Relaxed structures: Cmcm Sr2Ta2O7(010) on Pnma Sb2Se3(100)

2 cells of Sr2Ta2O7(010) on 1 of Sb2Se3(100), with [100] along [010]; the film is strained by +2.3% and +0.9% in the plane and −1.0% along its normal. The learned potential PET-MAD placed the film on the substrate, for up to three pairs of terminations. DFT then relaxed up to 6 Å on each side of the interface, with the rest of the substrate held and the rest of the film rigid, and the same atoms of each slab alone.

The strained slab of Cmcm Sr2Ta2O7(010) alone (56 O, 16 Sr and 16 Ta atoms), relaxed in r2SCAN+rVV10:
88
Lattice="3.9915 0 0 0 11.6356 0 0 0 38.4" pbc="T T F"
O 0.954 0.721 6.92
O 0.954 6.539 6.919
O 0.954 3.632 7.123
O 0.953 9.449 7.123
Sr 2.949 5.154 7.451
Sr 2.949 10.972 7.452
Ta 0.953 2.108 8.119
Ta 0.953 7.925 8.119
O 2.949 1.973 8.476
O 2.949 7.791 8.475
O 0.953 0.397 9.737
O 0.953 6.215 9.737
O 0.954 3.276 9.911
O 0.953 9.094 9.911
Ta 0.952 4.835 11.035
Ta 0.952 10.653 11.035
Sr 2.949 1.932 11.059
Sr 2.949 7.75 11.059
O 2.948 4.83 11.223
O 2.948 10.648 11.223
O 0.954 0.448 12.517
O 0.95 3.363 12.521
O 0.954 6.266 12.517
O 0.95 9.181 12.521
O 2.948 1.903 13.786
O 2.948 7.721 13.786
Ta 0.952 1.903 14.003
Sr 2.947 4.812 13.954
Ta 0.952 7.721 14.003
Sr 2.947 10.63 13.954
O 0.95 0.426 15.209
O 0.954 3.379 15.21
O 0.95 6.244 15.209
O 0.954 9.197 15.21
O 2.948 4.813 16.534
O 2.948 10.63 16.534
Ta 0.952 4.811 16.826
Ta 0.952 10.629 16.826
O 0.952 0.355 18.095
O 0.951 3.449 18.093
O 0.952 6.172 18.095
O 0.951 9.266 18.093
Sr 2.947 1.901 18.222
Sr 2.947 7.719 18.222
Sr 0.952 4.81 20.264
Sr 0.952 10.628 20.264
O 2.948 0.539 20.396
O 2.947 3.263 20.39
O 2.948 6.357 20.396
O 2.947 9.081 20.39
Ta 2.948 1.903 21.661
Ta 2.948 7.721 21.661
O 0.952 1.905 21.952
O 0.952 7.723 21.952
O 2.946 0.473 23.278
O 2.949 3.334 23.278
O 2.946 6.29 23.278
O 2.949 9.152 23.278
Sr 0.952 1.904 24.532
Ta 2.948 4.813 24.484
Sr 0.952 7.722 24.532
Ta 2.948 10.63 24.484
O 0.952 4.812 24.699
O 0.952 10.63 24.699
O 2.95 0.448 25.968
O 2.946 3.363 25.972
O 2.95 6.266 25.968
O 2.946 9.181 25.972
O 0.952 1.903 27.237
O 0.952 7.721 27.237
Ta 2.956 1.903 27.449
Sr 0.96 4.812 27.429
Ta 2.956 7.721 27.449
Sr 0.96 10.63 27.429
O 2.945 0.442 28.67
O 2.949 3.372 28.662
O 2.945 6.259 28.67
O 2.949 9.19 28.662
O 0.952 4.809 30.017
O 0.952 10.627 30.017
Ta 2.951 4.801 30.377
Ta 2.951 10.618 30.377
Sr 0.954 1.883 30.984
Sr 0.954 7.701 30.984
O 2.951 0.443 31.477
O 2.95 3.332 31.464
O 2.951 6.261 31.477
O 2.95 9.149 31.464
